Relaxed structures: Zn0.375Cd0.625Se/Hg0.125Zn0.5625Cd0.3125Se0.875Te0.125 on InP(001)

Each layer is strained to the substrate's lattice, and an alloy is one quasirandom cell.

Bulk Hg0.125Zn0.5625Cd0.3125Se0.875Te0.125, strained in its (001) plane (5 Cd, 2 Hg, 14 Se, 2 Te and 9 Zn atoms), relaxed in r2SCAN+rVV10:
32
Lattice="8.3226 0 0 0 8.3226 0 0 0 11.8715" pbc="T T T"
Cd 4.116 0.012 0.823
Cd 4.095 4.139 0.772
Cd 0.05 4.241 0.871
Zn 0.036 8.276 0.895
Se 6.338 0.071 2.249
Se 6.211 4.041 2.368
Se 1.976 8.313 2.385
Se 2.105 4.171 2.517
Zn 2.049 2.045 3.779
Zn 6.287 2.009 3.755
Zn 2.051 6.279 3.789
Cd 6.281 6.257 3.788
Se 4.165 1.923 5.056
Se 0.007 2.059 5.19
Se 4.051 6.395 5.154
Se 0.119 6.258 5.29
Hg 4.103 4.132 6.536
Zn 8.299 4.136 6.546
Zn 0.063 0.023 6.627
Zn 4.104 0.017 6.617
Se 6.238 8.315 7.849
Se 6.337 4.195 7.97
Se 2.095 8.318 8.093
Te 1.952 4.171 8.25
Cd 6.197 2.055 9.471
Zn 2.132 1.937 9.586
Hg 6.315 6.304 9.6
Zn 2.066 6.391 9.667
Se 4.08 2.053 11.028
Se 4.078 6.261 11.064
Te 0.072 1.976 11.156
Se 0.125 6.386 11.204

A superlattice of the two layers (24 Cd, 2 Hg, 46 Se, 2 Te and 22 Zn atoms), relaxed in r2SCAN:
96
Lattice="8.3226 0 0 0 8.3226 0 0 0 35.8373" pbc="T T T"
Zn 0.023 0.09 0.757
Cd 4.155 0.088 0.826
Cd 4.143 4.047 0.77
Cd 0.016 4.084 0.787
Se 6.382 0.135 2.242
Se 1.953 0.156 2.275
Se 2.085 4.027 2.41
Se 6.237 4.039 2.373
Cd 2.039 6.293 3.746
Cd 6.295 6.289 3.743
Zn 2.044 2.049 3.84
Zn 6.292 2.048 3.8
Se 4.177 1.956 5.115
Se 8.32 2.081 5.25
Se 4.169 6.35 5.274
Se 0.004 6.24 5.403
Zn 4.175 0.032 6.648
Zn 0.009 0.032 6.662
Zn 0.007 4.128 6.675
Cd 4.171 4.109 6.664
Se 2.094 0.016 7.992
Se 6.25 0.015 7.996
Se 1.971 4.162 8.128
Se 6.368 4.163 8.131
Cd 2.043 2.039 9.673
Cd 6.295 2.04 9.673
Cd 2.045 6.3 9.683
Cd 6.293 6.299 9.684
Se 4.17 2.093 11.203
Se 0.007 1.956 11.334
Se 4.17 6.232 11.251
Se 0.006 6.377 11.381
Zn 0.006 0.033 12.847
Cd 4.175 0.026 12.821
Cd 0.003 4.145 12.798
Cd 4.175 4.135 12.857
Se 1.985 0.094 14.3
Se 6.356 0.101 14.314
Se 2.066 4.07 14.431
Se 6.274 4.066 14.448
Zn 2.053 2.042 15.803
Zn 6.304 2.043 15.834
Cd 2.038 6.285 15.858
Cd 6.292 6.288 15.865
Se 4.161 2.042 17.103
Se 0.032 1.978 17.239
Se 4.162 6.238 17.394
Se 0.006 6.344 17.526
Zn 0.027 0.091 18.825
Cd 4.136 4.045 18.835
Cd 4.124 0.081 18.876
Cd 0.017 4.069 18.867
Se 6.366 0.144 20.262
Se 1.944 0.04 20.368
Se 6.23 4.008 20.436
Se 2.084 4.135 20.505
Zn 2.026 6.283 21.742
Cd 6.3 6.291 21.748
Zn 2.041 2.046 21.815
Zn 6.282 2.007 21.838
Se 4.147 1.916 23.105
Se 4.043 6.394 23.107
Se 0.012 2.053 23.242
Se 0.118 6.26 23.289
Hg 4.087 4.157 24.539
Zn 8.294 4.145 24.565
Zn 4.083 8.302 24.624
Zn 0.05 0.008 24.658
Se 6.216 8.303 25.87
Se 6.324 4.19 25.983
Se 2.087 8.311 26.117
Te 1.944 4.171 26.272
Cd 6.186 2.049 27.493
Zn 2.124 1.935 27.613
Hg 6.306 6.291 27.62
Zn 2.058 6.387 27.685
Se 4.07 2.062 29.063
Se 4.066 6.252 29.083
Te 0.064 1.948 29.192
Se 0.118 6.388 29.22
Cd 4.112 0.001 30.705
Cd 4.066 4.15 30.688
Cd 0.051 4.241 30.738
Zn 0.034 8.249 30.821
Se 6.318 0.048 32.163
Se 6.216 4.079 32.238
Se 1.996 8.279 32.306
Se 2.067 4.194 32.429
Zn 6.277 2.042 33.597
Zn 2.043 2.041 33.651
Cd 6.256 6.25 33.735
Zn 2.051 6.276 33.767
Se 4.174 2.042 34.9
Se 8.308 1.983 35.024
Se 4.051 6.25 35.169
Se 0.094 6.348 35.257
